Relaxed structures: amorphous SiO2/HfO2 with an oxide layer of 75% La and 25% Sr

Each slab has the added oxide between SiO2 below and HfO2 above. Learned potentials melted, quenched and relaxed it. DFT then relaxed only its middle, for up to 12 steps.

A slab (Hf24La6O107Si24Sr2), relaxed in r2SCAN:
163
Lattice="10.5 0 0 0 10.5 0 0 0 30" pbc="T T F"
O 7.487 4.775 5.438
O 4.785 4.361 5.547
O 6.222 2.207 5.71
O 2.153 3.563 5.907
O 9.976 4.324 5.871
O 9.567 6.902 5.903
Si 6.265 3.812 5.996
O 1.538 8.068 6.123
O 0.274 1.742 6.197
Si 8.825 5.439 6.201
O 9.984 9.557 6.292
O 6.051 10.086 6.27
O 8.296 1.01 6.364
Si 0.625 3.317 6.441
Si 3.409 4.463 6.43
O 2.889 5.972 6.452
O 4.306 8.141 6.527
Si 10.488 8.053 6.641
Si 6.728 1.001 6.694
Si 9.77 0.587 6.785
Si 2.859 7.511 6.892
Si 5.507 8.925 7.273
O 6.395 3.799 7.617
O 8.242 5.737 7.687
O 6.797 7.999 7.711
O 0.604 3.731 7.996
O 3.838 4.085 7.964
O 6.477 1.127 8.322
O 0.049 7.833 8.293
O 9.853 0.628 8.392
Si 7.15 6.618 8.504
O 2.609 7.785 8.475
Si 5.287 4.387 8.626
O 4.895 9.647 8.592
O 5.663 5.964 8.692
Si 1.27 8.071 9.309
Si 5.726 0.266 9.491
Si 0.711 3.482 9.596
Si 0.073 0.364 9.809
O 1.242 9.63 9.847
O 7.709 6.846 9.988
O 0.673 1.909 10.064
O 5.277 3.855 10.117
O 4.668 1.29 10.28
O 1.942 4.388 10.259
O 10.108 4.513 10.334
O 1.137 7.008 10.579
O 6.762 10.344 10.603
O 9.5 10.202 10.78
Si 0.842 5.401 11.004
Si 5.005 2.63 11.098
Si 7.84 6.629 11.585
O 6.421 2.632 11.987
O 7.57 5.06 11.973
O 9.313 7.033 12.038
O 3.864 2.986 12.196
La 8.046 0.72 12.252
O 6.743 7.555 12.365
O 0.874 5.258 12.6
La 0.134 8.693 12.592
O 0.085 0.631 12.732
Si 6.933 3.955 12.937
O 5.85 9.961 13.347
O 5.549 4.574 13.543
Si 4.118 3.805 13.59
Si 6.782 8.64 13.568
O 8.326 9.251 13.722
O 3.023 4.925 13.946
O 7.836 3.271 14.06
Si 1.472 5.457 14.107
Si 0.631 0.907 14.213
O 1.877 1.924 14.46
O 1.247 7.006 14.488
O 1.425 9.952 14.505
La 4.066 0.309 14.681
O 4.287 2.696 14.765
O 6.323 7.859 14.937
O 9.795 1.341 15.033
O 0.886 4.453 15.272
La 9.275 3.464 16.037
O 3.886 8.39 16.138
Hf 2.298 2.961 16.183
Si 5.515 8.479 16.233
O 5.87 10.064 16.177
Sr 8.424 10.238 16.159
La 1.523 8.554 16.393
Sr 5.851 3.525 16.506
O 7.678 5.247 16.531
O 3.417 1.28 16.839
O 3.587 4.305 16.866
O 0.131 10.117 17.102
O 7.691 1.935 17.335
O 0.744 2.391 17.292
O 5.998 7.567 17.506
Hf 7.495 6.251 18.164
La 3.726 6.076 18.254
O 9.21 7.544 18.411
O 1.723 7.45 18.539
O 2.204 9.986 18.605
Hf 0.505 0.801 18.664
Hf 3.835 0.76 18.737
O 1.649 4.872 18.744
O 9.124 4.916 18.714
O 5.885 5.017 18.655
O 5.583 10.13 18.807
O 8.898 10.499 18.893
Hf 7.111 1.022 19.02
O 5.255 2.247 19.019
Hf 0.186 6.283 19.182
O 2.419 1.935 19.482
O 10.467 2.476 19.941
O 7.227 7.721 20.022
O 3.895 7.685 20.114
Hf 1.822 3.623 20.246
Hf 2.066 8.775 20.241
Hf 8.973 8.891 20.177
O 7.414 2.485 20.316
Hf 8.991 3.732 20.342
Hf 5.688 3.824 20.254
Hf 5.563 8.803 20.328
O 3.761 4.537 20.57
O 0.207 7.675 20.606
O 0.396 10.185 20.577
O 3.759 10.204 20.733
O 0.206 4.958 20.824
O 7.306 4.973 20.816
O 7.253 10.182 20.796
O 2.025 3.763 22.396
O 5.527 3.76 22.394
O 9.022 3.762 22.393
O 2.029 9.013 22.4
O 5.523 9.011 22.394
O 9.024 9.011 22.397
O 2.025 1.041 22.592
O 5.523 1.04 22.593
O 9.024 1.038 22.59
O 2.025 6.291 22.591
O 5.525 6.289 22.588
O 9.025 6.29 22.591
Hf 0.274 5.178 22.878
Hf 3.775 5.177 22.877
Hf 7.274 5.177 22.877
Hf 0.274 10.428 22.881
Hf 3.773 10.426 22.882
Hf 7.272 10.427 22.879
Hf 2.024 2.514 23.981
Hf 5.524 2.514 23.981
Hf 9.023 2.514 23.978
Hf 2.026 7.762 23.983
Hf 5.525 7.763 23.979
Hf 9.025 7.763 23.982
O 0.274 1.369 24.405
O 3.772 1.367 24.407
O 7.274 1.368 24.403
O 0.271 3.81 24.352
O 3.775 3.809 24.352
O 7.274 3.811 24.355
O 0.276 6.617 24.405
O 3.776 6.616 24.403
O 7.275 6.618 24.403
O 0.274 9.059 24.356
O 3.778 9.058 24.358
O 7.272 9.06 24.353

A slab (Hf24La6O107Si24Sr2), relaxed in r2SCAN:
163
Lattice="10.5 0 0 0 10.5 0 0 0 30" pbc="T T F"
O 8.751 1.072 5.49
O 0.899 1.515 5.607
O 9.747 3.645 5.698
O 7.981 8.925 5.768
O 6.188 0.344 5.968
O 3.649 1.097 6.022
O 9.071 6.394 5.974
Si 9.928 2.061 6.078
Si 7.746 10.481 6.207
O 7.373 4.471 6.346
Si 8.949 4.845 6.479
Si 2.13 1.106 6.605
Si 8.864 7.868 6.649
O 10.311 8.581 6.728
Si 5.07 1.144 6.82
O 5.533 2.681 6.986
O 1.906 10.106 7.182
Si 6.373 3.944 7.497
O 9.815 1.931 7.707
O 2.064 2.247 7.739
O 8.029 0.079 7.813
O 5.334 5.141 7.838
Si 0.784 9.171 7.865
O 9.45 4.824 8.036
O 8.181 7.773 8.134
O 4.922 0.519 8.32
Si 9.256 0.728 8.646
O 1.421 7.861 8.551
O 7.304 3.575 8.791
O 10.433 10.126 8.877
O 3.167 4.187 8.987
Si 4.35 5.271 9.106
Si 2.384 2.801 9.202
O 3.718 6.763 9.186
Si 8.502 4.542 9.365
Si 2.646 7.929 9.65
O 3.364 9.389 9.65
Si 4.184 0.291 9.722
Si 8.43 7.481 9.694
O 7.862 5.96 9.945
O 3.234 1.605 9.991
O 8.688 0.896 10.145
O 1.05 2.937 10.074
O 9.932 7.336 10.278
O 5.234 4.964 10.399
O 7.814 8.758 10.491
O 9.268 3.937 10.665
O 5.271 0.187 10.891
O 1.812 7.935 11.073
Si 8.54 10.099 11.149
Si 0.144 3.298 11.371
Si 0.23 8.102 11.499
O 10.049 9.628 11.589
Si 4.997 5.298 11.962
O 0.857 4.628 12.076
O 4.831 6.929 12.095
O 7.517 0.081 12.303
O 3.58 4.537 12.296
Si 5.872 0.182 12.41
O 10.443 2.108 12.412
O 6.239 4.856 12.836
La 8.68 5.674 12.929
O 10.34 7.474 12.902
Si 2.174 4.615 13.106
O 5.29 9.331 13.132
O 5.276 1.386 13.251
Sr 2.686 0.867 13.403
Si 5.436 7.737 13.377
O 6.974 7.406 13.739
O 8.595 3.645 13.789
O 2.217 5.996 13.968
O 1.933 3.406 14.113
O 2.223 8.658 14.191
Hf 9.537 2.022 14.456
Sr 6.261 3.183 14.497
O 4.491 7.303 14.663
Si 2.848 7.311 14.795
O 0.668 0.662 15.049
O 7.899 1.147 15.062
O 9.459 6.191 15.148
La 0.092 8.545 15.168
O 3.653 0.519 15.579
La 7.279 6.768 16.015
O 9.836 3.036 16.132
La 0.93 4.762 16.073
La 5.95 0.336 16.319
O 2.186 6.999 16.264
Hf 2.051 0.832 16.589
O 5.875 5.042 16.648
O 2.237 2.892 16.811
O 5.612 2.531 16.905
O 8.949 8.36 16.881
O 5.994 8.515 17.08
O 1.594 9.429 17.186
Si 5.572 3.894 17.745
La 9.027 2.575 18.231
O 7.434 0.842 18.261
O 3.441 1.181 18.369
O 0.604 4.096 18.436
O 0.696 1.382 18.479
O 7.485 6.517 18.531
O 0.39 6.672 18.471
Hf 1.922 8.09 18.578
O 4.171 4.174 18.663
Hf 2.271 2.903 18.794
O 3.841 7.199 18.77
Hf 9.134 7.86 18.752
O 6.76 3.907 18.913
Hf 5.828 7.896 18.896
O 0.038 9.059 19.42
O 7.633 8.83 19.693
O 5.318 9.614 19.701
O 2.393 9.555 19.946
Hf 0.564 0.281 20.14
Hf 7.205 0.25 20.081
Hf 3.885 0.415 20.121
O 9.178 4.128 20.145
Hf 0.397 5.31 20.072
Hf 3.713 5.65 20.13
Hf 7.565 5.279 20.168
O 2.213 4.294 20.344
O 9.139 1.11 20.492
O 5.667 6.39 20.542
O 2.162 1.603 20.648
O 9.176 6.636 20.591
O 2.041 6.777 20.576
O 5.629 1.476 20.664
O 0.388 0.259 22.269
O 3.889 0.254 22.267
O 7.393 0.253 22.268
O 0.395 5.51 22.274
O 3.887 5.502 22.272
O 7.389 5.504 22.269
O 0.391 2.787 22.46
O 3.89 2.78 22.464
O 7.392 2.78 22.463
O 0.392 8.035 22.463
O 3.89 8.029 22.466
O 7.392 8.03 22.464
Hf 2.138 1.669 22.75
Hf 5.64 1.667 22.751
Hf 9.142 1.667 22.753
Hf 2.14 6.917 22.758
Hf 5.64 6.916 22.755
Hf 9.143 6.918 22.754
Hf 0.391 4.253 23.855
Hf 3.89 4.252 23.855
Hf 7.391 4.251 23.853
Hf 0.392 9.505 23.853
Hf 3.892 9.503 23.852
Hf 7.393 9.502 23.852
O 2.139 0.297 24.222
O 5.64 0.295 24.224
O 9.139 0.296 24.228
O 2.141 5.546 24.234
O 5.639 5.544 24.227
O 9.138 5.545 24.225
O 2.139 3.103 24.279
O 5.641 3.103 24.277
O 9.143 3.104 24.281
O 2.141 8.357 24.282
O 5.641 8.354 24.278
O 9.142 8.354 24.28

A slab (Hf24La6O107Si24Sr2), relaxed in r2SCAN:
163
Lattice="10.5 0 0 0 10.5 0 0 0 30" pbc="T T F"
O 8.5 3.417 5.117
O 6.526 1.433 5.636
Si 7.221 2.867 6.037
O 3.839 0.305 6.205
O 5.876 3.805 6.25
Si 9.366 3.855 6.507
Si 5.399 0.698 6.602
O 0.466 3.497 6.727
O 9.153 5.465 6.659
O 6.089 9.77 6.87
O 1.533 9.385 7.056
Si 2.679 0.043 7.353
O 8.234 2.994 7.389
O 3.312 3.668 7.35
O 7.688 7.738 7.447
O 1.906 1.447 7.585
Si 4.943 3.433 7.56
Si 1.785 3.06 7.652
O 5.182 1.82 7.792
Si 8.811 6.591 7.78
O 10.291 7.312 7.972
Si 6.584 8.789 8.037
Si 1.046 8.331 8.235
O 5.672 4.279 8.74
O 2.461 7.602 8.679
O 5.242 8.067 8.66
O 3.459 9.999 8.699
O 8.081 5.749 8.977
O 1.367 3.552 9.148
O 7.314 9.8 9.086
Si 3.756 8.474 9.231
O 0.505 9.265 9.449
Si 6.72 5.082 9.684
O 7.574 1.541 10.319
O 3.308 5.09 10.412
Si 7.635 10.442 10.543
Si 2.018 4.061 10.57
O 7.605 4.129 10.61
O 5.784 6.031 10.644
O 3.831 7.85 10.743
Si 0.26 9.743 10.97
O 9.131 10.023 11.048
O 1.241 0.544 11.064
Si 4.211 6.262 11.168
Si 7.531 2.738 11.378
O 2.593 2.749 11.462
O 0.929 4.8 11.47
O 6.431 10.092 11.582
O 3.807 0.336 12.044
Si 2.385 1.196 12.013
O 0.729 8.6 12.005
La 9.86 6.491 12.126
O 6.172 2.836 12.263
O 8.796 2.616 12.374
Si 5.258 10.287 12.723
O 3.942 6.219 12.751
O 8.498 5.057 13.433
O 8.738 8.163 13.444
O 4.995 8.88 13.428
O 1.79 1.131 13.505
Sr 2.363 4.422 13.625
La 2.676 8.364 13.709
O 5.75 0.887 13.833
Si 8.77 3.499 13.751
O 0.825 6.246 13.848
Si 5.999 2.488 13.851
O 4.725 3.373 14.364
Sr 6.664 7.041 14.442
O 7.42 2.922 14.598
O 10.133 3.168 14.564
Si 9.315 8.94 14.747
O 9.747 0.029 14.898
Hf 0.79 1.508 15.245
O 0.263 8.274 15.188
Si 0.461 6.656 15.405
O 2.448 2.811 15.525
O 2.978 9.152 15.718
Si 4.01 3.134 15.896
O 8.115 8.605 15.86
O 9.585 6.08 16.008
O 1.817 6.305 16.17
O 4.932 1.948 16.436
O 4.14 4.51 16.727
O 1.698 0.554 16.938
O 10.156 1.997 16.898
O 6.843 5.914 16.882
La 9.006 4.007 17.123
Si 2.683 9.699 17.215
La 8.822 0.088 17.422
Hf 8.338 7.218 17.575
O 1.305 4.013 17.91
O 9.676 8.615 17.956
O 4.046 10.151 18.03
Hf 2.366 5.698 18.072
Hf 5.038 1.374 18.34
Hf 5.433 5.296 18.291
O 4.148 6.823 18.261
O 1.962 8.758 18.301
O 6.787 0.264 18.532
Hf 1.192 2.039 18.466
O 6.356 3.296 18.608
O 9.22 5.688 18.569
O 3.248 2.19 18.811
O 7.217 7.974 19.055
O 10.157 0.613 19.329
O 9.981 3.24 19.318
O 3.619 4.682 19.376
O 1.237 6.462 19.575
O 6.492 5.547 20.059
La 3.457 8.327 20.124
La 10.486 8.704 20.15
Hf 10.288 5.181 20.284
O 5.41 1.51 20.419
O 1.49 1.874 20.499
Hf 6.801 10.462 20.514
Hf 6.752 3.285 20.642
Hf 3.166 3.202 20.661
O 8.009 1.548 20.805
Hf 9.956 2.045 20.899
Hf 7.255 7.24 20.893
O 9.1 6.665 20.958
O 5.438 9.096 21.133
O 1.476 4.278 21.227
O 1.777 9.328 21.249
O 8.322 9.27 21.2
O 5.009 3.889 21.343
O 8.697 3.969 21.259
O 3.343 2.741 22.877
O 6.84 2.744 22.879
O 10.346 2.748 22.875
O 3.345 7.992 22.868
O 6.844 7.996 22.872
O 10.344 7.998 22.876
O 3.346 0.019 23.07
O 6.846 0.023 23.065
O 10.346 0.024 23.062
O 3.344 5.266 23.064
O 6.846 5.271 23.067
O 10.343 5.275 23.073
Hf 1.591 4.156 23.358
Hf 5.094 4.152 23.358
Hf 8.595 4.158 23.36
Hf 1.595 9.406 23.354
Hf 5.096 9.406 23.354
Hf 8.596 9.407 23.355
Hf 3.345 1.489 24.461
Hf 6.846 1.489 24.46
Hf 10.346 1.491 24.456
Hf 3.346 6.74 24.451
Hf 6.846 6.742 24.455
Hf 10.345 6.745 24.461
O 1.591 2.783 24.833
O 5.09 2.785 24.837
O 8.597 2.783 24.83
O 1.597 8.035 24.827
O 5.094 8.034 24.826
O 8.594 8.037 24.828
O 1.593 0.341 24.883
O 5.098 0.343 24.882
O 8.596 0.341 24.883
O 1.597 5.594 24.884
O 5.095 5.593 24.878
O 8.593 5.595 24.889

A slab (Hf24La6O107Si24Sr2), relaxed in r2SCAN:
163
Lattice="10.5 0 0 0 10.5 0 0 0 29" pbc="T T F"
O 1.021 2.878 5.072
O 8.848 3.365 5.051
O 9.662 0.844 5.202
O 3.728 3.622 5.237
O 8.934 8.699 5.199
O 1.872 5.429 5.258
O 8.555 5.945 5.281
O 5.6 1.878 5.54
O 6.349 4.383 5.533
Si 10.038 2.383 5.591
Si 2.183 3.877 5.667
Si 7.954 4.515 5.798
O 3.03 7.819 5.886
Si 8.817 10.15 5.934
Si 5.149 3.364 5.985
Si 9.135 7.288 6
O 4.617 9.996 6.054
O 7.244 10.468 6.05
Si 1.817 6.752 6.213
O 0.26 7.228 6.178
Si 5.798 0.552 6.43
Si 4.233 8.568 6.72
O 5.679 7.827 6.915
O 10.024 2.492 7.219
O 2.139 3.711 7.288
O 8.171 4.303 7.413
O 8.223 7.359 7.359
O 9.385 9.998 7.435
O 4.959 3.397 7.613
O 2.187 6.271 7.725
O 5.723 0.973 8.012
Si 6.803 7.678 8.084
Si 9.48 3.697 8.161
O 3.749 8.803 8.234
O 1.15 9.013 8.232
O 0.044 4.913 8.264
Si 1.66 4.864 8.32
Si 5.002 2.242 8.714
Si 10.202 9.527 8.716
O 6.93 9.008 9.005
O 3.427 2.229 9.08
O 6.351 6.54 9.183
Si 2.502 9.17 9.16
O 9.392 8.379 9.541
O 9.208 3.109 9.64
O 2.355 4.56 9.747
O 2.497 0.175 9.766
O 10.317 0.143 9.9
O 5.767 2.48 10.118
Si 2.59 3.007 10.205
Si 7.972 8.808 10.226
O 1.115 2.501 10.547
O 2.84 8.591 10.709
Si 6.439 6.444 10.823
Si 10.096 2.851 10.978
O 8.07 10.139 11.117
O 4.651 0.366 11.246
O 7.612 7.579 11.213
Si 3.146 10.228 11.212
Si 9.64 0.059 11.409
O 6.891 5.059 11.425
Si 5.009 1.951 11.458
O 3.53 2.805 11.529
O 5.163 7.047 11.665
O 9.572 1.61 11.886
O 9.998 4.127 11.933
O 10.184 9.461 12.44
O 0.371 6.489 12.628
O 2.446 10.439 12.602
O 5.661 2.327 12.836
Si 0.045 5.019 13.198
Si 5.075 6.82 13.304
La 1.786 8.308 13.261
La 7.047 4.163 13.496
O 4.654 5.272 13.518
La 8.825 7.664 13.586
La 3.481 3.443 14.04
O 1.25 4.274 13.989
O 6.542 6.995 14.022
O 4.09 7.891 14.025
O 9.236 5.135 14.202
O 0.299 7.818 14.98
O 5.891 3.353 15.276
O 8.265 8.899 15.534
La 5.723 8.975 15.785
O 4.688 0.497 15.928
O 0.813 0.079 16.028
O 3.239 3.251 16.312
Sr 0.291 3.886 16.323
Hf 10.241 9.068 16.369
Hf 5.065 2.269 16.64
La 2.46 0.117 17.732
O 1.123 8.401 17.84
O 6.494 9.193 17.94
O 1.238 2.247 18.031
O 3.917 8.521 17.969
O 6.545 1.831 18.053
O 6.543 4.922 18.112
O 9.277 4.874 18.074
O 1.392 5.308 18.071
Sr 7.86 6.964 18.053
O 9.185 9.119 18.182
O 9.059 1.799 18.279
O 3.944 1.982 18.361
O 3.881 5.371 18.35
Hf 2.656 3.657 18.62
Hf 2.616 7.003 18.596
Hf 7.85 0.123 18.688
Hf 7.827 3.506 18.712
O 1.059 0.043 19.62
Hf 0.077 1.847 19.721
Hf 10.489 5.319 19.744
Hf 5.176 8.815 19.687
Hf 5.344 5.303 19.765
O 6.275 7.099 19.773
Hf 0.003 8.762 19.77
Hf 5.221 1.738 19.913
O 1.203 7.058 20.025
O 6.452 0.076 20.083
O 1.193 3.634 20.082
O 9.208 7.033 20.115
O 3.936 0.029 20.177
O 6.44 3.461 20.169
O 3.814 7.172 20.24
O 9.12 0.061 20.264
O 3.899 3.58 20.266
O 9.151 3.576 20.26
O 5.041 1.821 21.907
O 10.289 1.818 21.888
O 5.039 5.32 21.907
O 10.289 5.313 21.892
O 5.042 8.815 21.906
O 10.289 8.819 21.89
O 2.513 1.817 22.095
O 7.76 1.814 22.091
O 2.515 5.314 22.097
O 7.76 5.316 22.085
O 2.516 8.819 22.096
O 7.761 8.814 22.082
Hf 3.63 0.068 22.389
Hf 8.878 0.065 22.369
Hf 3.631 3.565 22.393
Hf 8.878 3.566 22.37
Hf 3.632 7.067 22.39
Hf 8.88 7.065 22.37
Hf 1.037 1.815 23.478
Hf 6.296 1.813 23.489
Hf 1.041 5.312 23.48
Hf 6.297 5.315 23.486
Hf 1.04 8.816 23.477
Hf 6.298 8.812 23.485
O 10.245 0.071 23.843
O 10.246 3.564 23.845
O 10.247 7.066 23.844
O 2.186 0.065 23.91
O 5.001 0.068 23.861
O 7.444 0.059 23.903
O 2.188 3.562 23.914
O 5.002 3.569 23.866
O 7.445 3.566 23.903
O 2.187 7.065 23.907
O 5.001 7.066 23.866
O 7.445 7.065 23.901

A slab (Hf24La6O107Si24Sr2), relaxed in r2SCAN:
163
Lattice="10.5 0 0 0 10.5 0 0 0 30" pbc="T T F"
O 0.058 4.29 5.5
O 0.013 8.662 5.492
O 9.067 2.102 5.608
O 8.322 10.027 5.571
O 1.52 6.485 5.743
O 8.272 7.332 5.766
O 2.578 8.879 5.832
O 6.614 1.457 5.889
O 2.605 4.09 5.865
O 8.034 4.657 5.962
Si 9.034 8.709 6.141
Si 8.101 0.973 6.245
Si 9.26 3.594 6.169
Si 1.323 4.971 6.239
Si 1.286 8.006 6.22
O 4.25 2.17 6.349
O 4.821 10.1 6.255
O 4.728 7.453 6.386
Si 5.319 1.043 6.745
O 4.949 4.838 6.688
Si 3.943 8.838 6.682
Si 3.852 3.66 6.777
Si 8.076 6.075 6.769
Si 5.199 6.271 7.392
O 6.773 6.34 7.653
O 9.481 3.463 7.786
O 1.049 8.034 7.833
O 9.126 8.83 7.766
O 8.233 0.871 7.867
O 1.112 4.947 7.868
O 9.29 6.03 7.851
O 5.707 0.946 8.335
O 3.523 3.583 8.337
O 3.565 8.89 8.261
Si 10.117 4.784 8.49
O 4.507 6.543 8.839
Si 10.39 8.672 8.768
Si 7.152 0.854 9.086
O 1.491 1.993 9.114
Si 3.442 7.62 9.365
O 0.33 10.11 9.42
Si 2.743 2.969 9.576
O 2.124 6.754 9.714
O 7.218 9.944 9.868
O 10.438 5.039 10.046
O 10.091 7.708 10.043
Si 0.666 1.029 10.158
O 7.314 2.008 10.176
O 3.71 2.014 10.444
O 2.302 4.183 10.529
O 7.479 7.379 10.486
Si 1.451 5.56 10.626
O 9.816 1.721 10.722
O 3.949 8.166 10.785
Si 7.251 8.902 11.05
Si 8.989 7.37 11.152
Si 8.401 2.191 11.393
O 1.615 0.849 11.492
O 8.307 3.785 11.687
Si 3.162 1.332 11.82
O 8.669 8.84 11.943
O 4.03 10.449 11.981
O 1.372 6.066 12.12
Si 4.372 8.892 12.127
O 6.056 9.012 12.107
O 9.15 6.235 12.252
O 8.005 1.318 12.688
Si 8.434 4.866 12.884
O 3.63 2.124 13.098
O 4.12 8.284 13.558
La 5.697 1.102 13.69
O 7.085 5.311 13.65
O 9.442 4.347 14.028
La 0.764 5.971 14.295
La 9.404 10.206 14.35
La 6.32 7.564 14.386
O 6.952 9.828 14.876
O 9.997 7.824 15.172
O 6.171 2.651 15.524
O 0.791 10.402 15.54
O 4.412 0.978 15.749
O 2.341 6.578 15.791
O 3.653 3.762 15.865
La 7.874 4.311 15.92
O 8.939 0.879 16.241
Si 4.639 2.531 16.236
O 7.686 6.698 16.207
O 4.961 7.243 16.202
Sr 3.06 9.391 16.335
O 10.115 5.156 16.614
Hf 3.713 5.596 16.751
Hf 9.579 7.259 17.027
La 6.851 0.532 17.141
O 5.733 4.962 17.102
Hf 0.261 0.472 17.356
O 2.118 0.739 17.765
Hf 6.296 7.15 17.796
O 4.89 2.475 17.866
O 5.516 9.198 17.949
O 8.126 8.292 18.039
O 0.266 8.91 17.978
O 2.386 4.972 18.202
O 10.422 2.407 18.275
O 7.488 2.715 18.432
Hf 0.415 4.421 18.376
O 7.433 5.633 18.657
O 10.22 6.284 18.815
O 4.481 6.429 18.841
Hf 6.03 4.012 18.894
O 8.599 0.291 19
O 3.004 8.905 18.986
Sr 3.185 1.793 19.552
Hf 8.893 2.147 19.777
O 9.465 4.101 19.822
Hf 1.226 8.824 19.782
Hf 4.798 9.102 19.834
Hf 8.257 9.07 19.938
O 6.514 7.976 19.963
Hf 3.134 5.519 20.09
O 4.437 3.923 20.221
Hf 8.657 5.894 20.195
O 0.584 0.149 20.291
O 5.362 0.412 20.279
O 1.591 4.165 20.429
O 9.702 7.896 20.564
O 6.954 4.317 20.747
O 1.852 7.062 20.802
O 7.684 1.61 21.445
O 10.141 2.198 21.653
O 2.619 9.83 21.658
O 9.898 5.492 21.886
O 7.609 6.514 21.882
O 7.781 9.345 21.938
O 4.192 5.728 21.998
O 5.096 9.102 22.08
Hf 0.7 3.897 22.244
Hf 6.126 0.448 22.347
Hf 0.985 0.552 22.279
Hf 5.684 4.21 22.265
O 4.989 2.288 22.42
Hf 0.591 7.159 22.501
O 0.133 9.127 22.616
O 2.012 2.448 22.771
Hf 6.263 7.631 23.027
Hf 8.683 2.133 23.19
O 7.317 3.628 23.311
O 1.627 5.354 23.25
Hf 8.472 5.441 23.407
Hf 3.471 9.268 23.483
Hf 8.856 9.412 23.648
O 6.194 5.704 23.713
O 2.175 7.681 23.709
O 10.004 0.683 23.8
O 9.779 3.821 23.833
Hf 3.482 5.941 23.813
O 7.506 0.589 23.855
Hf 3.598 2.038 23.853
O 9.555 7.101 23.893
O 2.276 0.33 24.012
O 4.79 0.349 23.973
O 4.56 7.654 24.246
O 3.929 3.988 24.328
O 7.322 8.389 24.42

A slab (Hf24La6O107Si24Sr2), relaxed in r2SCAN:
163
Lattice="10.5 0 0 0 10.5 0 0 0 29" pbc="T T F"
O 4.976 3.59 5.301
O 7.311 4.863 5.352
O 5.118 6.359 5.361
O 6.064 8.851 5.413
O 5.819 0.955 5.502
O 8.28 0.032 5.633
O 8.697 2.614 5.607
O 0.345 1.408 5.679
O 3.318 1.573 5.779
Si 5.746 4.946 5.817
O 3.46 8.271 6.016
Si 6.719 10.214 6.038
Si 4.845 2.131 6.053
O 9.864 5.05 6.11
Si 5.002 7.804 6.091
Si 9.296 1.217 6.183
Si 8.514 4.124 6.165
Si 1.825 1.175 6.357
O 1.703 10.051 6.363
O 1.164 7.209 6.568
Si 2.095 8.552 6.843
Si 0.31 5.913 7.142
O 5.679 4.941 7.45
O 1.847 2.175 7.645
O 5.481 2.404 7.563
O 7.958 3.794 7.661
O 5.318 7.782 7.691
O 6.62 9.999 7.675
O 9.252 0.925 7.813
O 1.253 4.799 7.874
Si 6.4 3.652 8.134
O 9.771 6.56 8.167
O 2.117 8.838 8.441
Si 1.799 3.466 8.624
Si 5.643 9.071 8.624
O 8.858 8.914 8.842
O 4.357 10.012 8.942
O 3.316 3.883 9.04
Si 9.071 0.033 9.144
Si 9.529 7.545 9.445
Si 2.881 9.644 9.619
O 6.012 3.815 9.679
O 0.954 2.932 9.9
O 2.369 0.628 10.006
O 7.833 0.651 9.994
O 10.371 0.367 10.054
Si 4.491 4.281 10.054
O 5.915 8.311 10.098
O 4.425 5.886 10.384
O 8.458 6.797 10.367
O 0.29 7.863 10.388
Si 1.036 1.375 10.56
O 2.698 8.623 10.871
Si 5.326 7.1 11.089
Si 7.941 1.574 11.357
O 8.795 2.89 11.391
O 4.213 3.372 11.392
Si 1.48 7.641 11.504
O 6.305 1.621 11.691
O 1.763 6.059 11.669
O 6.489 6.117 11.715
Si 8.001 6.708 11.925
O 1.041 1.739 12.102
Si 4.892 2.162 12.278
La 0.173 4.233 12.274
O 4.663 7.728 12.418
O 8.462 0.466 12.494
O 3.959 0.945 12.675
O 8.977 5.786 12.79
O 7.91 8.069 12.79
Sr 6.135 9.729 12.814
Sr 4.078 5.256 13.045
O 1.141 8.223 13.008
O 5.276 3.014 13.649
O 2.125 3.955 13.768
Si 8.797 0.817 14.059
La 2.044 1.62 14.214
O 7.753 2.104 14.303
O 10.153 1.59 14.446
La 9.295 7.464 14.723
La 2.681 8.263 14.735
Si 6.19 2.279 14.813
O 10.33 4.987 14.808
O 5.676 0.764 15.037
O 3.331 6.17 14.999
O 8.422 10.04 14.97
Hf 1.745 4.996 15.512
O 1.698 10.201 15.747
O 6.395 3.373 15.947
La 9.242 3.317 15.976
O 1.107 6.998 16.026
O 1.512 3.056 16.176
O 7.578 7.51 16.285
La 6.762 10.203 16.91
O 7.93 1.786 17.492
O 7.862 4.865 17.607
O 2.438 5.099 17.639
O 5.349 8.296 17.642
Hf 1.115 10.261 17.628
O 10.444 1.554 17.706
O 10.353 8.548 17.706
O 5.291 1.595 17.768
O 10.485 4.794 17.78
O 5.285 5.026 17.773
Hf 6.615 6.613 17.778
Hf 6.502 3.25 18.023
Hf 1.32 6.888 18.108
O 2.455 8.735 18.093
Hf 1.368 3.138 18.207
O 2.413 1.141 18.331
O 8.024 10.118 19.004
Hf 9.08 1.464 19.229
O 8.043 6.892 19.181
Hf 4.092 1.569 19.314
Hf 9.129 4.963 19.258
Hf 3.923 5.053 19.252
Hf 4.138 8.375 19.252
Hf 9.225 8.575 19.354
O 8.002 3.234 19.545
O 2.863 3.325 19.499
O 2.813 6.744 19.509
O 0.039 6.733 19.716
O 5.346 6.728 19.741
O 0.041 10.261 19.736
O 0.018 3.186 19.777
O 5.316 3.281 19.767
O 4.886 10.213 19.751
O 4.104 1.492 21.42
O 9.355 1.488 21.419
O 4.107 4.984 21.415
O 9.354 4.989 21.415
O 4.104 8.501 21.412
O 9.353 8.5 21.411
O 1.38 1.49 21.619
O 6.63 1.486 21.609
O 1.377 4.987 21.612
O 6.628 4.983 21.616
O 1.377 8.491 21.609
O 6.627 8.486 21.612
Hf 0.263 3.236 21.907
Hf 5.511 3.233 21.906
Hf 0.264 6.74 21.899
Hf 5.517 6.735 21.902
Hf 0.261 10.24 21.904
Hf 5.511 10.237 21.901
Hf 2.848 1.488 23.006
Hf 8.095 1.484 23.002
Hf 2.849 4.987 22.998
Hf 8.1 4.984 23
Hf 2.848 8.491 22.996
Hf 8.1 8.488 22.998
O 1.699 3.241 23.433
O 4.139 3.238 23.378
O 6.947 3.232 23.431
O 9.387 3.239 23.375
O 1.702 6.739 23.421
O 4.141 6.74 23.368
O 6.952 6.735 23.427
O 9.391 6.741 23.368
O 1.695 10.237 23.43
O 4.137 10.24 23.374
O 6.944 10.237 23.427
O 9.386 10.236 23.376
